Relaxed crystal structures

Na6O(SO4)2 (Fm-3m), relaxed in r2SCAN:
{"group": "Fm-3m", "cell": {"a": 9.629}, "sites": [["Na", "24e", 0.2368, 0, 0], ["S", "8c", 0.25, 0.25, 0.25], ["O", "4a", 0, 0, 0], ["O", "32f", 0.3389, 0.3389, 0.3389]]}

Na5InO4 (P-42m), relaxed in r2SCAN:
{"group": "P-42m", "cell": {"a": 5.196, "c": 5.434}, "sites": [["In", "1a", 0, 0, 0], ["Na", "1b", 0.5, 0.5, 0.5], ["Na", "1c", 0, 0, 0.5], ["Na", "1d", 0.5, 0.5, 0], ["Na", "2f", 0.5, 0, 0.5], ["O", "4n", 0.2291, 0.2291, 0.2456]]}

Na5InO4 (P-4m2), relaxed in r2SCAN:
{"group": "P-4m2", "cell": {"a": 7.53, "c": 5.394}, "sites": [["In", "1a", 0, 0, 0], ["In", "1c", 0.5, 0.5, 0.5], ["Na", "2g", 0, 0.5, 0.0803], ["Na", "4h", 0.2868, 0.2868, 0], ["Na", "4i", 0.2171, 0.2171, 0.5], ["O", "4j", 0.2424, 0, 0.184], ["O", "4k", 0.2672, 0.5, 0.2916]]}

Na5ScO4 (Pmmn), relaxed in r2SCAN:
{"group": "Pmmn", "origin": 2, "cell": {"a": 7.506, "b": 7.302, "c": 5.436}, "sites": [["Sc", "2a", 0.25, 0.25, 0.2802], ["Na", "2b", 0.25, 0.75, 0.303], ["Na", "8g", 0.557, 0.5109, 0.2435], ["O", "4e", 0.25, 0.4792, 0.0844], ["O", "4f", 0.4747, 0.25, 0.4786]]}

Na4CaO3 (P-1), relaxed in r2SCAN:
{"group": "P-1", "cell": {"a": 5.479, "b": 6.666, "c": 7.751, "alpha": 104.91, "beta": 90.11, "gamma": 65.44}, "sites": [["Ca", "2i", 0.9158, 0.1865, 0.1794], ["Na", "2i", 0.7137, 0.5611, 0.5389], ["Na", "2i", 0.7162, 0.5618, 0.9751], ["Na", "2i", 0.873, 0.1854, 0.6557], ["Na", "2i", 0.4042, 0.1287, 0.6859], ["O", "2i", 0.0884, 0.1745, 0.9115], ["O", "2i", 0.5402, 0.5152, 0.2579], ["O", "2i", 0.1442, 0.1656, 0.4225]]}

Na5InO4 (Cc), relaxed in r2SCAN:
{"group": "Cc", "cell": {"a": 11.668, "b": 5.46, "c": 10.468, "beta": 116}, "sites": [["In", "4a", 0, 0.7142, 0], ["O", "4a", 0.1013, 0.9372, 0.9229], ["O", "4a", 0.8683, 0.9051, 0.0505], ["O", "4a", 0.1046, 0.5093, 0.1818], ["O", "4a", 0.8719, 0.5021, 0.8285], ["Na", "4a", 0.9539, 0.7455, 0.6921], ["Na", "4a", 0.9786, 0.2313, 0.7792], ["Na", "4a", 0.2523, 0.7052, 0.8968], ["Na", "4a", 0.2209, 0.2123, 0.8419], ["Na", "4a", 0.2135, 0.2102, 0.1104]]}

Na5GaO4 (Pmmn), relaxed in r2SCAN:
{"group": "Pmmn", "origin": 2, "cell": {"a": 7.292, "b": 7.096, "c": 5.396}, "sites": [["Ga", "2a", 0.25, 0.25, 0.2822], ["Na", "2b", 0.25, 0.75, 0.3189], ["Na", "8g", 0.5565, 0.5112, 0.2415], ["O", "4e", 0.25, 0.4728, 0.0954], ["O", "4f", 0.4675, 0.25, 0.4715]]}
